Relaxed crystal structures

Ca15PbBi32O64 (C2/m), relaxed in r2SCAN+rVV10:
{"group": "C2/m", "cell": {"a": 22.339, "b": 14.074, "c": 13.505, "beta": 116.22}, "sites": [["Ca", "2a", 0, 0, 0], ["Ca", "4f", 0.25, 0.25, 0.5], ["Ca", "4g", 0, 0.2487, 0], ["Ca", "4h", 0, 0.1246, 0.5], ["Ca", "4h", 0, 0.3741, 0.5], ["Ca", "4i", 0.2511, 0, 0.5022], ["Ca", "8j", 0.2494, 0.1246, 0.9996], ["Pb", "2b", 0, 0.5, 0], ["Bi", "4i", 0.0776, 0, 0.3646], ["Bi", "4i", 0.1741, 0, 0.1376], ["Bi", "4i", 0.3253, 0, 0.8628], ["Bi", "4i", 0.425, 0, 0.6375], ["Bi", "8j", 0.0761, 0.124, 0.8623], ["Bi", "8j", 0.0766, 0.2496, 0.3631], ["Bi", "8j", 0.0795, 0.3715, 0.8602], ["Bi", "8j", 0.1733, 0.1253, 0.637], ["Bi", "8j", 0.1727, 0.2498, 0.1348], ["Bi", "8j", 0.1736, 0.3751, 0.6367], ["O", "4i", 0.0106, 0, 0.8374], ["O", "4i", 0.0776, 0, 0.5232], ["O", "4i", 0.1719, 0, 0.9766], ["O", "4i", 0.2393, 0, 0.6644], ["O", "4i", 0.261, 0, 0.3387], ["O", "4i", 0.3269, 0, 0.0232], ["O", "4i", 0.4239, 0, 0.479], ["O", "4i", 0.4827, 0, 0.1677], ["O", "8j", 0.0113, 0.2501, 0.8365], ["O", "8j", 0.0107, 0.3733, 0.3377], ["O", "8j", 0.0115, 0.1244, 0.3379], ["O", "8j", 0.077, 0.1252, 0.0217], ["O", "8j", 0.0774, 0.2492, 0.5227], ["O", "8j", 0.0812, 0.3671, 0.021], ["O", "8j", 0.1722, 0.375, 0.4766], ["O", "8j", 0.1733, 0.1242, 0.4784], ["O", "8j", 0.1737, 0.249, 0.9771], ["O", "8j", 0.2383, 0.2504, 0.6619], ["O", "8j", 0.2394, 0.1237, 0.1626], ["O", "8j", 0.2388, 0.3749, 0.1622]]}

Ca15Bi32GeO64 (C2/m), relaxed in r2SCAN+rVV10:
{"group": "C2/m", "cell": {"a": 22.214, "b": 14.037, "c": 13.468, "beta": 115.92}, "sites": [["Ca", "2a", 0, 0, 0], ["Ca", "4f", 0.25, 0.25, 0.5], ["Ca", "4g", 0, 0.2513, 0], ["Ca", "4h", 0, 0.1251, 0.5], ["Ca", "4h", 0, 0.3753, 0.5], ["Ca", "4i", 0.2495, 0, 0.499], ["Ca", "8j", 0.25, 0.1249, 0.999], ["Bi", "4i", 0.0769, 0, 0.3631], ["Bi", "4i", 0.1733, 0, 0.1368], ["Bi", "4i", 0.3293, 0, 0.8646], ["Bi", "4i", 0.4222, 0, 0.6364], ["Bi", "8j", 0.0769, 0.125, 0.8628], ["Bi", "8j", 0.0771, 0.2501, 0.3633], ["Bi", "8j", 0.0767, 0.3749, 0.8618], ["Bi", "8j", 0.1729, 0.2497, 0.137], ["Bi", "8j", 0.173, 0.3749, 0.6375], ["Bi", "8j", 0.1737, 0.1247, 0.638], ["Ge", "2b", 0, 0.5, 0], ["O", "4i", 0.0111, 0, 0.8371], ["O", "4i", 0.0773, 0, 0.5225], ["O", "4i", 0.1725, 0, 0.9768], ["O", "4i", 0.2389, 0, 0.6619], ["O", "4i", 0.2612, 0, 0.3369], ["O", "4i", 0.3278, 0, 0.0224], ["O", "4i", 0.4223, 0, 0.4773], ["O", "4i", 0.4889, 0, 0.1599], ["O", "8j", 0.0113, 0.1252, 0.3375], ["O", "8j", 0.0114, 0.2506, 0.8375], ["O", "8j", 0.0112, 0.3758, 0.337], ["O", "8j", 0.0771, 0.1251, 0.022], ["O", "8j", 0.0772, 0.2506, 0.5223], ["O", "8j", 0.0782, 0.3742, 0.0232], ["O", "8j", 0.1723, 0.2504, 0.977], ["O", "8j", 0.1725, 0.1254, 0.4776], ["O", "8j", 0.1726, 0.3753, 0.4778], ["O", "8j", 0.238, 0.375, 0.1629], ["O", "8j", 0.239, 0.1248, 0.1619], ["O", "8j", 0.2389, 0.2503, 0.6626]]}

Ca16Bi31AsO64 (Cm), relaxed in r2SCAN+rVV10:
{"group": "Cm", "cell": {"a": 22.206, "b": 13.999, "c": 13.543, "beta": 115.98}, "sites": [["Ca", "2a", 0, 0, 0], ["Ca", "2a", 0.233, 0, 0.4818], ["Ca", "2a", 0.4915, 0, 0.9903], ["Ca", "2a", 0.7314, 0, 0.4749], ["Ca", "4b", 0.236, 0.1251, 0.9795], ["Ca", "4b", 0.2357, 0.3752, 0.9826], ["Ca", "4b", 0.2367, 0.2498, 0.4835], ["Ca", "4b", 0.4763, 0.2499, 0.9672], ["Ca", "4b", 0.4843, 0.1251, 0.4797], ["Ca", "4b", 0.484, 0.3752, 0.4797], ["Bi", "2a", 0.0612, 0, 0.3432], ["Bi", "2a", 0.3165, 0, 0.8484], ["Bi", "2a", 0.4052, 0, 0.6132], ["Bi", "2a", 0.56, 0, 0.342], ["Bi", "2a", 0.6614, 0, 0.1222], ["Bi", "2a", 0.8201, 0, 0.8548], ["Bi", "2a", 0.9025, 0, 0.6083], ["Bi", "4b", 0.0579, 0.1248, 0.8369], ["Bi", "4b", 0.0619, 0.3756, 0.8413], ["Bi", "4b", 0.0648, 0.2503, 0.3486], ["Bi", "4b", 0.1474, 0.2454, 0.1026], ["Bi", "4b", 0.1573, 0.1249, 0.6187], ["Bi", "4b", 0.1588, 0.3766, 0.6189], ["Bi", "4b", 0.3077, 0.2509, 0.8384], ["Bi", "4b", 0.3089, 0.1221, 0.3424], ["Bi", "4b", 0.3086, 0.372, 0.3382], ["Bi", "4b", 0.4082, 0.2489, 0.6162], ["Bi", "4b", 0.409, 0.1257, 0.1173], ["Bi", "4b", 0.4097, 0.3745, 0.1194], ["As", "2a", 0.1685, 0, 0.1038], ["O", "2a", 0.0625, 0, 0.5041], ["O", "2a", 0.1565, 0, 0.9615], ["O", "2a", 0.2219, 0, 0.6425], ["O", "2a", 0.2453, 0, 0.3252], ["O", "2a", 0.312, 0, 0.0015], ["O", "2a", 0.4064, 0, 0.457], ["O", "2a", 0.4763, 0, 0.1474], ["O", "2a", 0.4992, 0, 0.8262], ["O", "2a", 0.562, 0, 0.5026], ["O", "2a", 0.6563, 0, 0.9574], ["O", "2a", 0.7234, 0, 0.6386], ["O", "2a", 0.7439, 0, 0.3137], ["O", "2a", 0.8135, 0, 0.0064], ["O", "2a", 0.9063, 0, 0.4548], ["O", "2a", 0.9766, 0, 0.1499], ["O", "2a", 0.9965, 0, 0.8259], ["O", "4b", 0.06, 0.1389, 0.9966], ["O", "4b", 0.0623, 0.25, 0.504], ["O", "4b", 0.0635, 0.3639, 0.0026], ["O", "4b", 0.1571, 0.3713, 0.4588], ["O", "4b", 0.1577, 0.1283, 0.4609], ["O", "4b", 0.1596, 0.248, 0.9574], ["O", "4b", 0.2221, 0.1046, 0.1379], ["O", "4b", 0.2225, 0.3752, 0.1427], ["O", "4b", 0.2251, 0.2507, 0.646], ["O", "4b", 0.2448, 0.2468, 0.3189], ["O", "4b", 0.246, 0.126, 0.8177], ["O", "4b", 0.2463, 0.3749, 0.8198], ["O", "4b", 0.3107, 0.3778, 0.4991], ["O", "4b", 0.3138, 0.1232, 0.5056], ["O", "4b", 0.3137, 0.2496, 0.0032], ["O", "4b", 0.4083, 0.117, 0.9581], ["O", "4b", 0.408, 0.25, 0.4582], ["O", "4b", 0.4092, 0.3842, 0.9605], ["O", "4b", 0.473, 0.3768, 0.6427], ["O", "4b", 0.4742, 0.1235, 0.6428], ["O", "4b", 0.4736, 0.2497, 0.1366], ["O", "4b", 0.4936, 0.2485, 0.8102], ["O", "4b", 0.4958, 0.1257, 0.318], ["O", "4b", 0.4964, 0.3744, 0.3188]]}

Ca16LuBi31O64 (Cm), relaxed in r2SCAN+rVV10:
{"group": "Cm", "cell": {"a": 22.256, "b": 14.03, "c": 13.496, "beta": 116.43}, "sites": [["Ca", "2a", 0, 0, 0], ["Ca", "2a", 0.2465, 0, 0.4926], ["Ca", "2a", 0.4963, 0, 0.9946], ["Ca", "2a", 0.7467, 0, 0.4953], ["Ca", "4b", 0.2415, 0.2493, 0.4855], ["Ca", "4b", 0.2457, 0.1252, 0.9921], ["Ca", "4b", 0.2476, 0.3752, 0.994], ["Ca", "4b", 0.495, 0.3744, 0.497], ["Ca", "4b", 0.4965, 0.1249, 0.4974], ["Ca", "4b", 0.4972, 0.2502, 0.9952], ["Lu", "2a", 0.0714, 0, 0.3719], ["Bi", "2a", 0.1708, 0, 0.1305], ["Bi", "2a", 0.3226, 0, 0.8552], ["Bi", "2a", 0.4194, 0, 0.6341], ["Bi", "2a", 0.5724, 0, 0.3595], ["Bi", "2a", 0.6697, 0, 0.1295], ["Bi", "2a", 0.8254, 0, 0.8593], ["Bi", "2a", 0.9183, 0, 0.6336], ["Bi", "4b", 0.07, 0.2497, 0.3564], ["Bi", "4b", 0.0721, 0.1252, 0.8557], ["Bi", "4b", 0.0727, 0.3748, 0.8566], ["Bi", "4b", 0.1676, 0.1236, 0.6274], ["Bi", "4b", 0.1702, 0.25, 0.13], ["Bi", "4b", 0.1707, 0.3745, 0.6315], ["Bi", "4b", 0.3229, 0.3753, 0.357], ["Bi", "4b", 0.3237, 0.1251, 0.3573], ["Bi", "4b", 0.3242, 0.249, 0.8582], ["Bi", "4b", 0.4158, 0.2496, 0.6303], ["Bi", "4b", 0.4184, 0.1247, 0.1304], ["Bi", "4b", 0.4244, 0.3769, 0.1372], ["O", "2a", 0.0068, 0, 0.8329], ["O", "2a", 0.07, 0, 0.5265], ["O", "2a", 0.169, 0, 0.9702], ["O", "2a", 0.2354, 0, 0.6546], ["O", "2a", 0.2577, 0, 0.3305], ["O", "2a", 0.3235, 0, 0.0151], ["O", "2a", 0.418, 0, 0.4735], ["O", "2a", 0.4844, 0, 0.1561], ["O", "2a", 0.5065, 0, 0.8314], ["O", "2a", 0.5738, 0, 0.5197], ["O", "2a", 0.669, 0, 0.9701], ["O", "2a", 0.7368, 0, 0.6583], ["O", "2a", 0.7574, 0, 0.3324], ["O", "2a", 0.8243, 0, 0.0166], ["O", "2a", 0.9164, 0, 0.473], ["O", "2a", 0.9969, 0, 0.1721], ["O", "4b", 0.0052, 0.3753, 0.3333], ["O", "4b", 0.0068, 0.1275, 0.335], ["O", "4b", 0.0069, 0.25, 0.8324], ["O", "4b", 0.0743, 0.2498, 0.5201], ["O", "4b", 0.0739, 0.3756, 0.0165], ["O", "4b", 0.0751, 0.1258, 0.0168], ["O", "4b", 0.1594, 0.112, 0.4581], ["O", "4b", 0.1684, 0.3776, 0.4712], ["O", "4b", 0.1693, 0.2508, 0.9701], ["O", "4b", 0.2338, 0.2466, 0.6493], ["O", "4b", 0.2362, 0.1249, 0.1553], ["O", "4b", 0.2361, 0.3757, 0.156], ["O", "4b", 0.2572, 0.1256, 0.8301], ["O", "4b", 0.2566, 0.2498, 0.328], ["O", "4b", 0.2588, 0.3736, 0.831], ["O", "4b", 0.321, 0.1272, 0.5143], ["O", "4b", 0.3218, 0.3713, 0.5153], ["O", "4b", 0.3251, 0.2495, 0.0173], ["O", "4b", 0.4179, 0.2488, 0.4734], ["O", "4b", 0.4187, 0.1257, 0.9714], ["O", "4b", 0.4223, 0.3777, 0.9763], ["O", "4b", 0.4824, 0.375, 0.6581], ["O", "4b", 0.4836, 0.1246, 0.658], ["O", "4b", 0.4858, 0.2493, 0.158]]}

BaCa15Bi32O64 (C2/m), no spin, relaxed in r2SCAN+rVV10:
{"group": "C2/m", "cell": {"a": 22.42, "b": 14.106, "c": 13.52, "beta": 116.39}, "sites": [["Ca", "2a", 0, 0, 0], ["Ca", "4f", 0.25, 0.25, 0.5], ["Ca", "4g", 0, 0.2456, 0], ["Ca", "4h", 0, 0.1243, 0.5], ["Ca", "4h", 0, 0.3732, 0.5], ["Ca", "4i", 0.252, 0, 0.5041], ["Ca", "8j", 0.2493, 0.1242, 1.0001], ["Ba", "2b", 0, 0.5, 0], ["Bi", "4i", 0.0781, 0, 0.3655], ["Bi", "4i", 0.1746, 0, 0.138], ["Bi", "4i", 0.3225, 0, 0.8606], ["Bi", "4i", 0.4265, 0, 0.6377], ["Bi", "8j", 0.0756, 0.1234, 0.8617], ["Bi", "8j", 0.0762, 0.2494, 0.3629], ["Bi", "8j", 0.0808, 0.3697, 0.8599], ["Bi", "8j", 0.173, 0.126, 0.6364], ["Bi", "8j", 0.1723, 0.2499, 0.1328], ["Bi", "8j", 0.1742, 0.3752, 0.6364], ["O", "4i", 0.0104, 0, 0.8376], ["O", "4i", 0.0778, 0, 0.5236], ["O", "4i", 0.1717, 0, 0.9764], ["O", "4i", 0.2395, 0, 0.6662], ["O", "4i", 0.261, 0, 0.3398], ["O", "4i", 0.3267, 0, 0.0232], ["O", "4i", 0.425, 0, 0.4798], ["O", "4i", 0.479, 0, 0.171], ["O", "8j", 0.011, 0.2493, 0.8356], ["O", "8j", 0.0107, 0.3717, 0.3381], ["O", "8j", 0.0117, 0.1237, 0.3382], ["O", "8j", 0.077, 0.125, 0.0216], ["O", "8j", 0.0776, 0.2481, 0.523], ["O", "8j", 0.0824, 0.3625, 0.0199], ["O", "8j", 0.1718, 0.375, 0.4757], ["O", "8j", 0.1738, 0.1233, 0.479], ["O", "8j", 0.1746, 0.2478, 0.977], ["O", "8j", 0.2379, 0.2505, 0.6613], ["O", "8j", 0.2398, 0.1229, 0.1631], ["O", "8j", 0.2392, 0.375, 0.1619]]}

Ca15Bi32ZnO64 (C2/m), relaxed in r2SCAN:
{"group": "C2/m", "cell": {"a": 22.354, "b": 14.047, "c": 13.618, "beta": 115.94}, "sites": [["Ca", "2a", 0, 0, 0], ["Ca", "4f", 0.25, 0.25, 0.5], ["Ca", "4g", 0, 0.2526, 0], ["Ca", "4h", 0, 0.1256, 0.5], ["Ca", "4h", 0, 0.3762, 0.5], ["Ca", "4i", 0.2475, 0, 0.4954], ["Ca", "8j", 0.2491, 0.3749, 0.0011], ["Bi", "4i", 0.0747, 0, 0.3625], ["Bi", "4i", 0.1738, 0, 0.1346], ["Bi", "4i", 0.3313, 0, 0.8667], ["Bi", "4i", 0.4198, 0, 0.6319], ["Bi", "8j", 0.0724, 0.3788, 0.8665], ["Bi", "8j", 0.0764, 0.2505, 0.3646], ["Bi", "8j", 0.0769, 0.1262, 0.8654], ["Bi", "8j", 0.1736, 0.3749, 0.637], ["Bi", "8j", 0.1748, 0.1243, 0.6366], ["Bi", "8j", 0.1746, 0.2496, 0.1379], ["Zn", "2b", 0, 0.5, 0], ["O", "4i", 0.0115, 0, 0.8376], ["O", "4i", 0.0763, 0, 0.5208], ["O", "4i", 0.1737, 0, 0.9777], ["O", "4i", 0.2387, 0, 0.6584], ["O", "4i", 0.261, 0, 0.3358], ["O", "4i", 0.3279, 0, 0.0204], ["O", "4i", 0.4214, 0, 0.476], ["O", "4i", 0.4953, 0, 0.1487], ["O", "8j", 0.0106, 0.1262, 0.3376], ["O", "8j", 0.0109, 0.251, 0.8395], ["O", "8j", 0.0118, 0.3782, 0.3372], ["O", "8j", 0.0749, 0.3817, 0.0256], ["O", "8j", 0.0765, 0.2518, 0.5212], ["O", "8j", 0.0768, 0.1249, 0.0219], ["O", "8j", 0.1724, 0.1267, 0.4773], ["O", "8j", 0.1719, 0.251, 0.9781], ["O", "8j", 0.1736, 0.3761, 0.4797], ["O", "8j", 0.2381, 0.3747, 0.1631], ["O", "8j", 0.2394, 0.1256, 0.161], ["O", "8j", 0.2395, 0.2502, 0.6622]]}

CaBi2O4 (C2/m), relaxed in r2SCAN:
{"group": "C2/m", "cell": {"a": 11.241, "b": 3.519, "c": 6.653, "beta": 112.82}, "sites": [["Ca", "2a", 0, 0, 0], ["Bi", "4i", 0.2131, 0, 0.7294], ["O", "4i", 0.1831, 0, 0.3236], ["O", "4i", 0.368, 0, 0.0434]]}

Ca15Bi32SnO64 (C2/m), relaxed in r2SCAN+rVV10:
{"group": "C2/m", "cell": {"a": 22.298, "b": 14.066, "c": 13.492, "beta": 116.13}, "sites": [["Ca", "2a", 0, 0, 0], ["Ca", "4f", 0.25, 0.25, 0.5], ["Ca", "4g", 0, 0.2493, 0], ["Ca", "4h", 0, 0.1248, 0.5], ["Ca", "4h", 0, 0.3746, 0.5], ["Ca", "4i", 0.2506, 0, 0.5013], ["Ca", "8j", 0.2495, 0.1247, 0.9993], ["Bi", "4i", 0.0775, 0, 0.3643], ["Bi", "4i", 0.1738, 0, 0.1372], ["Bi", "4i", 0.3266, 0, 0.8635], ["Bi", "4i", 0.424, 0, 0.6372], ["Bi", "8j", 0.0763, 0.1242, 0.8622], ["Bi", "8j", 0.0767, 0.2498, 0.3632], ["Bi", "8j", 0.0787, 0.3724, 0.8604], ["Bi", "8j", 0.1727, 0.2498, 0.1354], ["Bi", "8j", 0.1735, 0.1252, 0.6375], ["Bi", "8j", 0.1735, 0.3751, 0.637], ["Sn", "2b", 0, 0.5, 0], ["O", "4i", 0.0107, 0, 0.8372], ["O", "4i", 0.0776, 0, 0.5231], ["O", "4i", 0.1721, 0, 0.9765], ["O", "4i", 0.2391, 0, 0.6636], ["O", "4i", 0.261, 0, 0.3381], ["O", "4i", 0.3271, 0, 0.0229], ["O", "4i", 0.4233, 0, 0.4784], ["O", "4i", 0.4844, 0, 0.164], ["O", "8j", 0.0114, 0.2501, 0.8367], ["O", "8j", 0.0108, 0.3743, 0.3373], ["O", "8j", 0.0115, 0.1246, 0.3378], ["O", "8j", 0.077, 0.125, 0.0216], ["O", "8j", 0.0773, 0.2497, 0.5226], ["O", "8j", 0.0798, 0.3694, 0.0211], ["O", "8j", 0.1723, 0.3751, 0.4769], ["O", "8j", 0.173, 0.1246, 0.4781], ["O", "8j", 0.1732, 0.2496, 0.9769], ["O", "8j", 0.2385, 0.3748, 0.1625], ["O", "8j", 0.2393, 0.124, 0.1622], ["O", "8j", 0.2385, 0.2504, 0.6621]]}

Ca16Bi31ScO64 (Cm), relaxed in r2SCAN+rVV10:
{"group": "Cm", "cell": {"a": 22.25, "b": 14.007, "c": 13.501, "beta": 116.4}, "sites": [["Ca", "2a", 0, 0, 0], ["Ca", "2a", 0.2474, 0, 0.4963], ["Ca", "2a", 0.4981, 0, 0.9956], ["Ca", "2a", 0.7494, 0, 0.4975], ["Ca", "4b", 0.0031, 0.2494, 0.0052], ["Ca", "4b", 0.2469, 0.2497, 0.4947], ["Ca", "4b", 0.2487, 0.3751, 0.9956], ["Ca", "4b", 0.2506, 0.1259, 0.9957], ["Ca", "4b", 0.4972, 0.125, 0.4969], ["Ca", "4b", 0.4991, 0.375, 0.4987], ["Bi", "2a", 0.0757, 0, 0.3622], ["Bi", "2a", 0.3263, 0, 0.8579], ["Bi", "2a", 0.4208, 0, 0.6331], ["Bi", "2a", 0.5763, 0, 0.3628], ["Bi", "2a", 0.6721, 0, 0.1324], ["Bi", "2a", 0.8259, 0, 0.8587], ["Bi", "2a", 0.9223, 0, 0.635], ["Bi", "4b", 0.0747, 0.25, 0.361], ["Bi", "4b", 0.0748, 0.3743, 0.8604], ["Bi", "4b", 0.0761, 0.1238, 0.8603], ["Bi", "4b", 0.1725, 0.375, 0.6351], ["Bi", "4b", 0.1726, 0.1256, 0.6361], ["Bi", "4b", 0.1736, 0.2462, 0.1339], ["Bi", "4b", 0.3195, 0.1213, 0.3531], ["Bi", "4b", 0.3255, 0.3744, 0.3588], ["Bi", "4b", 0.329, 0.2507, 0.8617], ["Bi", "4b", 0.4193, 0.2503, 0.6301], ["Bi", "4b", 0.422, 0.3752, 0.1349], ["Bi", "4b", 0.4226, 0.1247, 0.1348], ["Sc", "2a", 0.1717, 0, 0.1049], ["O", "2a", 0.0089, 0, 0.8355], ["O", "2a", 0.0764, 0, 0.5218], ["O", "2a", 0.1751, 0, 0.9636], ["O", "2a", 0.2384, 0, 0.6611], ["O", "2a", 0.2505, 0, 0.3267], ["O", "2a", 0.3286, 0, 0.0189], ["O", "2a", 0.4206, 0, 0.4745], ["O", "2a", 0.4879, 0, 0.1588], ["O", "2a", 0.5086, 0, 0.833], ["O", "2a", 0.5759, 0, 0.5211], ["O", "2a", 0.6711, 0, 0.9723], ["O", "2a", 0.739, 0, 0.6606], ["O", "2a", 0.7604, 0, 0.335], ["O", "2a", 0.8274, 0, 0.0194], ["O", "2a", 0.9208, 0, 0.4747], ["O", "2a", 0.9879, 0, 0.1613], ["O", "4b", 0.0093, 0.1249, 0.3363], ["O", "4b", 0.0092, 0.3753, 0.3354], ["O", "4b", 0.0116, 0.2459, 0.8425], ["O", "4b", 0.0761, 0.2506, 0.5214], ["O", "4b", 0.0763, 0.3773, 0.0198], ["O", "4b", 0.0872, 0.1096, 0.0316], ["O", "4b", 0.1705, 0.1244, 0.4758], ["O", "4b", 0.1712, 0.2492, 0.9719], ["O", "4b", 0.1711, 0.3765, 0.475], ["O", "4b", 0.2347, 0.1207, 0.1545], ["O", "4b", 0.2381, 0.2503, 0.6587], ["O", "4b", 0.2386, 0.3742, 0.1585], ["O", "4b", 0.2578, 0.2489, 0.3312], ["O", "4b", 0.2613, 0.3755, 0.8346], ["O", "4b", 0.2624, 0.1255, 0.8343], ["O", "4b", 0.3241, 0.1248, 0.5165], ["O", "4b", 0.3256, 0.3727, 0.5181], ["O", "4b", 0.3274, 0.2512, 0.0191], ["O", "4b", 0.4204, 0.251, 0.4735], ["O", "4b", 0.4232, 0.1289, 0.9761], ["O", "4b", 0.4244, 0.3732, 0.9777], ["O", "4b", 0.4866, 0.1264, 0.6603], ["O", "4b", 0.4878, 0.3751, 0.6608], ["O", "4b", 0.4891, 0.2502, 0.1636]]}

Ca15Bi32MgO64 (C2/m), relaxed in r2SCAN+rVV10:
{"group": "C2/m", "cell": {"a": 22.121, "b": 14.006, "c": 13.432, "beta": 115.59}, "sites": [["Ca", "2a", 0, 0, 0], ["Ca", "4f", 0.25, 0.25, 0.5], ["Ca", "4g", 0, 0.2529, 0], ["Ca", "4h", 0, 0.1256, 0.5], ["Ca", "4h", 0, 0.3763, 0.5], ["Ca", "4i", 0.2479, 0, 0.4961], ["Ca", "8j", 0.2491, 0.3747, 0.0004], ["Bi", "4i", 0.0757, 0, 0.3608], ["Bi", "4i", 0.1724, 0, 0.1364], ["Bi", "4i", 0.3317, 0, 0.8653], ["Bi", "4i", 0.4198, 0, 0.6357], ["Bi", "8j", 0.0731, 0.3791, 0.8644], ["Bi", "8j", 0.0779, 0.1263, 0.864], ["Bi", "8j", 0.0776, 0.2504, 0.3632], ["Bi", "8j", 0.1724, 0.375, 0.6378], ["Bi", "8j", 0.1735, 0.1244, 0.6381], ["Bi", "8j", 0.1739, 0.2498, 0.14], ["Mg", "2b", 0, 0.5, 0], ["O", "4i", 0.012, 0, 0.8371], ["O", "4i", 0.0768, 0, 0.5214], ["O", "4i", 0.1732, 0, 0.9777], ["O", "4i", 0.238, 0, 0.6593], ["O", "4i", 0.2614, 0, 0.3355], ["O", "4i", 0.3279, 0, 0.0212], ["O", "4i", 0.421, 0, 0.4759], ["O", "4i", 0.496, 0, 0.1541], ["O", "8j", 0.0111, 0.1261, 0.3369], ["O", "8j", 0.0112, 0.2509, 0.8388], ["O", "8j", 0.0119, 0.3778, 0.3367], ["O", "8j", 0.0735, 0.3848, 0.0248], ["O", "8j", 0.0773, 0.1249, 0.0228], ["O", "8j", 0.077, 0.2517, 0.522], ["O", "8j", 0.1712, 0.2513, 0.9778], ["O", "8j", 0.1718, 0.1266, 0.4767], ["O", "8j", 0.1733, 0.3756, 0.4789], ["O", "8j", 0.2382, 0.3746, 0.1635], ["O", "8j", 0.2385, 0.1259, 0.162], ["O", "8j", 0.2392, 0.25, 0.6631]]}

Ca16Bi31SbO64 (Cm), relaxed in r2SCAN+rVV10:
{"group": "Cm", "cell": {"a": 22.208, "b": 14.034, "c": 13.481, "beta": 115.9}, "sites": [["Ca", "2a", 0, 0, 0], ["Ca", "2a", 0.2358, 0, 0.4776], ["Ca", "2a", 0.4938, 0, 0.9913], ["Ca", "2a", 0.7366, 0, 0.4798], ["Ca", "4b", 0.2392, 0.1246, 0.9842], ["Ca", "4b", 0.2395, 0.3751, 0.9851], ["Ca", "4b", 0.2423, 0.25, 0.4877], ["Ca", "4b", 0.4834, 0.2496, 0.9757], ["Ca", "4b", 0.4893, 0.375, 0.4843], ["Ca", "4b", 0.4903, 0.1249, 0.4854], ["Bi", "2a", 0.0643, 0, 0.3443], ["Bi", "2a", 0.3197, 0, 0.852], ["Bi", "2a", 0.4094, 0, 0.6173], ["Bi", "2a", 0.5647, 0, 0.3454], ["Bi", "2a", 0.665, 0, 0.125], ["Bi", "2a", 0.8226, 0, 0.8557], ["Bi", "2a", 0.9088, 0, 0.6157], ["Bi", "4b", 0.0653, 0.1243, 0.8469], ["Bi", "4b", 0.0661, 0.3757, 0.8461], ["Bi", "4b", 0.0691, 0.2502, 0.3512], ["Bi", "4b", 0.1561, 0.2484, 0.1135], ["Bi", "4b", 0.1626, 0.1243, 0.621], ["Bi", "4b", 0.1638, 0.376, 0.6228], ["Bi", "4b", 0.3132, 0.2498, 0.8438], ["Bi", "4b", 0.3152, 0.3741, 0.3444], ["Bi", "4b", 0.3173, 0.1259, 0.3474], ["Bi", "4b", 0.4128, 0.1253, 0.1223], ["Bi", "4b", 0.4128, 0.374, 0.123], ["Bi", "4b", 0.4144, 0.25, 0.6237], ["Sb", "2a", 0.1718, 0, 0.1293], ["O", "2a", 0.0017, 0, 0.8294], ["O", "2a", 0.0669, 0, 0.5067], ["O", "2a", 0.1615, 0, 0.97], ["O", "2a", 0.2274, 0, 0.6424], ["O", "2a", 0.25, 0, 0.3165], ["O", "2a", 0.316, 0, 0.007], ["O", "2a", 0.412, 0, 0.4611], ["O", "2a", 0.4796, 0, 0.1507], ["O", "2a", 0.5023, 0, 0.827], ["O", "2a", 0.5675, 0, 0.5075], ["O", "2a", 0.6612, 0, 0.9616], ["O", "2a", 0.7281, 0, 0.6438], ["O", "2a", 0.7494, 0, 0.3185], ["O", "2a", 0.8171, 0, 0.0093], ["O", "2a", 0.9121, 0, 0.4606], ["O", "2a", 0.9789, 0, 0.1529], ["O", "4b", 0.0008, 0.126, 0.3221], ["O", "4b", 0.0008, 0.375, 0.3224], ["O", "4b", 0.0654, 0.1361, 0.0047], ["O", "4b", 0.0671, 0.2498, 0.5078], ["O", "4b", 0.0669, 0.3683, 0.0066], ["O", "4b", 0.1622, 0.1291, 0.4616], ["O", "4b", 0.1625, 0.3713, 0.4625], ["O", "4b", 0.1629, 0.2493, 0.9618], ["O", "4b", 0.2274, 0.1186, 0.1465], ["O", "4b", 0.2274, 0.3751, 0.1468], ["O", "4b", 0.2298, 0.2499, 0.6496], ["O", "4b", 0.2502, 0.1251, 0.8218], ["O", "4b", 0.2513, 0.3748, 0.8229], ["O", "4b", 0.2519, 0.2491, 0.3242], ["O", "4b", 0.3167, 0.1204, 0.5056], ["O", "4b", 0.3172, 0.2494, 0.0073], ["O", "4b", 0.3166, 0.3787, 0.5051], ["O", "4b", 0.4119, 0.1188, 0.9623], ["O", "4b", 0.4123, 0.2492, 0.4622], ["O", "4b", 0.413, 0.3818, 0.9641], ["O", "4b", 0.4771, 0.2494, 0.1425], ["O", "4b", 0.4782, 0.1241, 0.647], ["O", "4b", 0.4779, 0.3756, 0.647], ["O", "4b", 0.499, 0.2493, 0.8164]]}

SrCa15Bi32O64 (C2/m), relaxed in r2SCAN+rVV10:
{"group": "C2/m", "cell": {"a": 22.328, "b": 14.068, "c": 13.505, "beta": 116.19}, "sites": [["Sr", "2a", 0, 0, 0], ["Ca", "2b", 0, 0.5, 0], ["Ca", "4f", 0.25, 0.25, 0.5], ["Ca", "4g", 0, 0.2522, 0], ["Ca", "4h", 0, 0.1259, 0.5], ["Ca", "4h", 0, 0.3754, 0.5], ["Ca", "4i", 0.2489, 0, 0.4979], ["Ca", "8j", 0.2496, 0.3753, 0.0001], ["Bi", "4i", 0.0751, 0, 0.3626], ["Bi", "4i", 0.1755, 0, 0.1383], ["Bi", "4i", 0.3262, 0, 0.8625], ["Bi", "4i", 0.4225, 0, 0.6358], ["Bi", "8j", 0.0762, 0.3758, 0.8623], ["Bi", "8j", 0.0765, 0.2503, 0.3629], ["Bi", "8j", 0.0789, 0.1275, 0.8617], ["Bi", "8j", 0.1726, 0.25, 0.1349], ["Bi", "8j", 0.173, 0.3745, 0.6366], ["Bi", "8j", 0.1737, 0.1249, 0.6368], ["O", "4i", 0.0159, 0, 0.8333], ["O", "4i", 0.0762, 0, 0.5214], ["O", "4i", 0.1729, 0, 0.977], ["O", "4i", 0.239, 0, 0.6614], ["O", "4i", 0.2608, 0, 0.3356], ["O", "4i", 0.3278, 0, 0.0228], ["O", "4i", 0.4224, 0, 0.477], ["O", "4i", 0.4892, 0, 0.1624], ["O", "8j", 0.0109, 0.1266, 0.3379], ["O", "8j", 0.0111, 0.2505, 0.8366], ["O", "8j", 0.0114, 0.3757, 0.3379], ["O", "8j", 0.0775, 0.251, 0.5227], ["O", "8j", 0.0773, 0.375, 0.022], ["O", "8j", 0.0797, 0.1312, 0.0211], ["O", "8j", 0.1723, 0.1251, 0.4768], ["O", "8j", 0.1732, 0.3759, 0.4783], ["O", "8j", 0.1736, 0.251, 0.9773], ["O", "8j", 0.2384, 0.2498, 0.662], ["O", "8j", 0.239, 0.1249, 0.1621], ["O", "8j", 0.2391, 0.3759, 0.1628]]}
